Relaxed structures from a DFT study of SiH3 adsorbed on Si-terminated Mo3Si(110)

They can include metastable forms and reference structures, such as a clean host or a free molecule. Learned potentials proposed many of the starting structures, and made any amorphous part.

A slab (H3Mo48Si25), relaxed in rev-vdW-DF2 with the first 32 atoms held:
76
Lattice="11.9807 0 0 -3.9936 11.2955 0 0 0 22.5" pbc="T T F"
Si 5.99 0 6
Si 9.984 1.412 6
Si 1.997 2.824 6
Si 5.99 4.236 6
Si -1.997 5.648 6
Si 1.997 7.06 6
Si 5.99 8.472 6
Si -1.997 9.884 6
Mo 0.499 0.706 6.865
Mo 3.494 0.706 6.865
Mo -0.499 3.53 6.865
Mo 8.486 3.53 6.865
Mo 4.493 6.354 6.865
Mo 7.488 6.354 6.865
Mo 0.499 9.178 6.865
Mo 3.494 9.178 6.865
Mo 7.987 0.706 7.729
Mo 5.99 2.118 7.729
Mo 3.994 3.53 7.729
Mo 1.997 4.942 7.729
Mo 0 6.354 7.729
Mo -1.997 7.766 7.729
Mo 7.987 9.178 7.729
Mo 5.99 10.589 7.729
Mo 1.498 2.118 8.594
Mo 10.483 2.118 8.594
Mo 6.489 4.942 8.594
Mo 9.485 4.942 8.594
Mo 2.496 7.766 8.594
Mo 5.491 7.766 8.594
Mo -1.498 10.589 8.594
Mo 1.498 10.589 8.594
Si 0.009 0.008 9.431
Si 3.991 1.416 9.429
Si 7.987 2.837 9.438
Si 0 4.223 9.438
Si 3.996 5.644 9.429
Si 7.978 7.051 9.431
Si 0.014 8.478 9.437
Si 3.979 9.877 9.437
Mo 9.422 0.618 10.316
Mo 6.52 0.804 10.319
Mo 5.425 3.471 10.34
Mo 2.562 3.589 10.34
Mo 1.467 6.255 10.319
Mo -1.435 6.442 10.316
Mo -2.556 9.09 10.318
Mo 6.55 9.266 10.318
Mo -0.017 2.096 11.15
Mo 9.984 3.53 11.15
Mo 8.004 4.964 11.149
Mo 1.993 0.698 11.156
Mo 5.994 6.362 11.156
Mo 4.003 7.781 11.157
Mo 1.997 9.178 11.161
Mo -0.009 10.574 11.156
Mo 7.561 2.198 12.075
Mo 0.426 4.861 12.075
Mo 8.441 7.701 12.107
Mo -0.451 7.823 12.114
Mo 4.444 10.533 12.114
Mo 7.533 10.654 12.106
Mo 4.383 1.954 12.208
Mo 3.604 5.105 12.208
Si 6.046 0.055 12.691
Si 9.935 1.346 12.69
Si 1.97 2.895 12.711
Si 6.018 4.165 12.711
Si -1.947 5.714 12.69
Si 1.942 7.004 12.691
Si 6.037 8.541 12.688
Si -2.043 9.815 12.687
H 4.536 1.859 13.998
H 3.451 5.202 13.998
Si 3.996 3.532 14.098
H 3.995 3.531 15.582

A slab (H3Mo48Si25), relaxed in rev-vdW-DF2 with the first 32 atoms held:
76
Lattice="11.9807 0 0 -3.9936 11.2955 0 0 0 22.5" pbc="T T F"
Si 5.99 0 6
Si 9.984 1.412 6
Si 1.997 2.824 6
Si 5.99 4.236 6
Si -1.997 5.648 6
Si 1.997 7.06 6
Si 5.99 8.472 6
Si -1.997 9.884 6
Mo 0.499 0.706 6.865
Mo 3.494 0.706 6.865
Mo -0.499 3.53 6.865
Mo 8.486 3.53 6.865
Mo 4.493 6.354 6.865
Mo 7.488 6.354 6.865
Mo 0.499 9.178 6.865
Mo 3.494 9.178 6.865
Mo 7.987 0.706 7.729
Mo 5.99 2.118 7.729
Mo 3.994 3.53 7.729
Mo 1.997 4.942 7.729
Mo 0 6.354 7.729
Mo -1.997 7.766 7.729
Mo 7.987 9.178 7.729
Mo 5.99 10.589 7.729
Mo 1.498 2.118 8.594
Mo 10.483 2.118 8.594
Mo 6.489 4.942 8.594
Mo 9.485 4.942 8.594
Mo 2.496 7.766 8.594
Mo 5.491 7.766 8.594
Mo -1.498 10.589 8.594
Mo 1.498 10.589 8.594
Si 0.014 0.006 9.437
Si 3.979 1.404 9.437
Si 7.996 2.832 9.431
Si -0.002 4.24 9.428
Si 3.993 5.66 9.438
Si 7.987 7.046 9.438
Si 0.002 8.467 9.429
Si 3.984 9.875 9.431
Mo 9.424 0.617 10.318
Mo 6.549 0.793 10.318
Mo 5.428 3.44 10.316
Mo 2.526 3.627 10.319
Mo 1.431 6.293 10.341
Mo -1.431 6.412 10.34
Mo -2.527 9.077 10.32
Mo 6.552 9.265 10.316
Mo 7.971 4.919 11.15
Mo 5.99 6.353 11.15
Mo 4.01 7.787 11.149
Mo 1.996 0.705 11.161
Mo -0.01 2.102 11.156
Mo 9.98 3.521 11.156
Mo 2 9.185 11.156
Mo 0.009 10.604 11.157
Mo 4.443 2.06 12.114
Mo 7.532 2.182 12.106
Mo 3.567 5.021 12.074
Mo 8.412 7.683 12.076
Mo 4.447 10.524 12.107
Mo 7.536 10.646 12.113
Mo 0.388 4.776 12.208
Mo -0.391 7.926 12.21
Si 6.036 0.069 12.687
Si 9.937 1.342 12.688
Si 2.052 2.878 12.691
Si 5.94 4.169 12.69
Si -2.021 5.72 12.71
Si 2.026 6.99 12.713
Si 6.039 8.538 12.69
Si -2.052 9.828 12.692
H 0.544 4.674 13.996
H -0.538 8.015 14.002
Si 0.022 6.354 14.099
H 0.008 6.348 15.583

A slab (H3Mo48Si25), relaxed in rev-vdW-DF2 with the first 32 atoms held:
76
Lattice="11.9807 0 0 -3.9936 11.2955 0 0 0 22.5" pbc="T T F"
Si 5.99 0 6
Si 9.984 1.412 6
Si 1.997 2.824 6
Si 5.99 4.236 6
Si -1.997 5.648 6
Si 1.997 7.06 6
Si 5.99 8.472 6
Si -1.997 9.884 6
Mo 0.499 0.706 6.865
Mo 3.494 0.706 6.865
Mo -0.499 3.53 6.865
Mo 8.486 3.53 6.865
Mo 4.493 6.354 6.865
Mo 7.488 6.354 6.865
Mo 0.499 9.178 6.865
Mo 3.494 9.178 6.865
Mo 7.987 0.706 7.729
Mo 5.99 2.118 7.729
Mo 3.994 3.53 7.729
Mo 1.997 4.942 7.729
Mo 0 6.354 7.729
Mo -1.997 7.766 7.729
Mo 7.987 9.178 7.729
Mo 5.99 10.589 7.729
Mo 1.498 2.118 8.594
Mo 10.483 2.118 8.594
Mo 6.489 4.942 8.594
Mo 9.485 4.942 8.594
Mo 2.496 7.766 8.594
Mo 5.491 7.766 8.594
Mo -1.498 10.589 8.594
Mo 1.498 10.589 8.594
Si 3.982 1.396 9.434
Si 8.003 2.828 9.439
Si -0.011 4.22 9.434
Si 3.994 5.648 9.439
Si 7.976 7.046 9.438
Si -0.001 8.488 9.44
Si 3.985 9.869 9.438
Si 0.006 0.008 9.451
Mo 9.454 0.599 10.319
Mo 6.55 0.788 10.313
Mo 5.443 3.442 10.308
Mo 1.431 6.279 10.308
Mo -1.44 6.438 10.313
Mo -2.586 9.114 10.319
Mo 6.54 9.249 10.292
Mo 2.543 3.596 10.352
Mo 2.002 0.7 11.151
Mo -0.007 2.121 11.153
Mo 9.984 3.53 11.157
Mo 7.985 4.936 11.16
Mo 5.984 6.348 11.161
Mo 3.991 7.758 11.161
Mo 1.993 9.174 11.16
Mo 0.001 10.589 11.157
Mo 4.462 2.068 12.087
Mo 7.522 2.18 12.109
Mo 0.463 4.895 12.087
Mo 3.559 5.033 12.083
Mo 8.429 7.68 12.08
Mo -0.451 7.818 12.108
Mo 4.432 10.507 12.081
Mo 7.596 10.742 12.244
Si 6.029 0.063 12.683
Si 9.891 1.349 12.681
Si 5.948 4.171 12.69
Si -1.95 5.705 12.683
Si 1.951 6.997 12.69
Si 6.058 8.566 12.665
Si -2.024 9.774 12.681
Si 2.052 2.904 12.761
Si 0.745 1.047 13.858
H 7.657 10.835 14.023
H 1.85 0.536 14.741
H -0.107 1.916 14.742

A slab (H3Mo48Si25), relaxed in rev-vdW-DF2 with the first 32 atoms held:
76
Lattice="11.9807 0 0 -3.9936 11.2955 0 0 0 22.5" pbc="T T F"
Si 5.99 0 6
Si 9.984 1.412 6
Si 1.997 2.824 6
Si 5.99 4.236 6
Si -1.997 5.648 6
Si 1.997 7.06 6
Si 5.99 8.472 6
Si -1.997 9.884 6
Mo 0.499 0.706 6.865
Mo 3.494 0.706 6.865
Mo -0.499 3.53 6.865
Mo 8.486 3.53 6.865
Mo 4.493 6.354 6.865
Mo 7.488 6.354 6.865
Mo 0.499 9.178 6.865
Mo 3.494 9.178 6.865
Mo 7.987 0.706 7.729
Mo 5.99 2.118 7.729
Mo 3.994 3.53 7.729
Mo 1.997 4.942 7.729
Mo 0 6.354 7.729
Mo -1.997 7.766 7.729
Mo 7.987 9.178 7.729
Mo 5.99 10.589 7.729
Mo 1.498 2.118 8.594
Mo 10.483 2.118 8.594
Mo 6.489 4.942 8.594
Mo 9.485 4.942 8.594
Mo 2.496 7.766 8.594
Mo 5.491 7.766 8.594
Mo -1.498 10.589 8.594
Mo 1.498 10.589 8.594
Si 0.018 0.011 9.443
Si 3.975 1.399 9.446
Si 7.995 2.832 9.428
Si -0.006 4.227 9.442
Si 3.995 5.66 9.438
Si 7.986 7.048 9.438
Si 0.012 8.48 9.441
Si 3.986 9.877 9.427
Mo 9.428 0.62 10.318
Mo 6.546 0.792 10.317
Mo 5.422 3.443 10.312
Mo 2.523 3.627 10.324
Mo 1.419 6.276 10.313
Mo -1.413 6.417 10.31
Mo -2.526 9.078 10.321
Mo 6.56 9.265 10.313
Mo 7.97 4.924 11.14
Mo 4.013 7.785 11.137
Mo 1.993 0.702 11.173
Mo -0.002 2.117 11.176
Mo 9.985 3.521 11.159
Mo 5.991 6.355 11.154
Mo 1.997 9.186 11.157
Mo -0.003 10.588 11.178
Mo 4.44 2.068 12.115
Mo 7.53 2.18 12.102
Mo 3.548 5.029 12.089
Mo 8.433 7.689 12.092
Mo 4.448 10.525 12.1
Mo 7.546 10.645 12.112
Mo 0.403 4.868 12.249
Mo -0.391 7.824 12.212
Si 9.957 5.701 12.642
Si 2.022 7.013 12.642
Si 6.033 0.07 12.689
Si 9.939 1.343 12.69
Si 2.04 2.905 12.706
Si 5.941 4.173 12.683
Si 6.04 8.539 12.684
Si -2.03 9.791 12.714
H 0.446 4.991 14.099
Si -0.064 6.568 14.411
H -1.228 6.243 15.313
H 1.099 6.782 15.354

A slab (H3Mo48Si25), relaxed in rev-vdW-DF2 with the first 32 atoms held:
76
Lattice="11.9807 0 0 -3.9936 11.2955 0 0 0 22.5" pbc="T T F"
Si 5.99 0 6
Si 9.984 1.412 6
Si 1.997 2.824 6
Si 5.99 4.236 6
Si -1.997 5.648 6
Si 1.997 7.06 6
Si 5.99 8.472 6
Si -1.997 9.884 6
Mo 0.499 0.706 6.865
Mo 3.494 0.706 6.865
Mo -0.499 3.53 6.865
Mo 8.486 3.53 6.865
Mo 4.493 6.354 6.865
Mo 7.488 6.354 6.865
Mo 0.499 9.178 6.865
Mo 3.494 9.178 6.865
Mo 7.987 0.706 7.729
Mo 5.99 2.118 7.729
Mo 3.994 3.53 7.729
Mo 1.997 4.942 7.729
Mo 0 6.354 7.729
Mo -1.997 7.766 7.729
Mo 7.987 9.178 7.729
Mo 5.99 10.589 7.729
Mo 1.498 2.118 8.594
Mo 10.483 2.118 8.594
Mo 6.489 4.942 8.594
Mo 9.485 4.942 8.594
Mo 2.496 7.766 8.594
Mo 5.491 7.766 8.594
Mo -1.498 10.589 8.594
Mo 1.498 10.589 8.594
Si 0.01 0.009 9.437
Si 3.984 1.397 9.435
Si 7.992 2.831 9.43
Si -0.017 4.227 9.437
Si 3.999 5.66 9.437
Si 7.984 7.041 9.436
Si 0 8.472 9.432
Si 3.983 9.87 9.435
Mo 9.423 0.619 10.319
Mo 6.549 0.791 10.32
Mo 5.43 3.442 10.319
Mo 2.555 3.616 10.317
Mo 1.43 6.284 10.316
Mo -2.539 9.09 10.317
Mo 6.551 9.263 10.316
Mo -1.434 6.443 10.358
Mo 9.974 3.502 11.148
Mo 7.964 4.923 11.148
Mo 2.001 0.706 11.157
Mo -0.002 2.106 11.158
Mo 5.98 6.348 11.158
Mo 3.993 7.77 11.156
Mo 1.994 9.178 11.164
Mo 0.001 10.587 11.164
Mo 4.447 2.05 12.106
Mo 7.534 2.183 12.105
Mo 0.465 4.853 12.066
Mo 3.537 5.002 12.111
Mo 8.413 7.703 12.064
Mo 4.444 10.524 12.105
Mo 7.53 10.649 12.111
Mo -0.398 7.907 12.235
Si 6.035 0.063 12.688
Si 9.938 1.337 12.691
Si 2.043 2.88 12.687
Si 5.935 4.167 12.691
Si 9.975 5.638 12.671
Si 1.975 6.984 12.684
Si 6.028 8.535 12.686
Si -2.061 9.835 12.685
H -0.312 8.039 14.101
Si -1.172 6.752 14.547
H -0.199 5.999 15.397
H -2.198 7.381 15.436
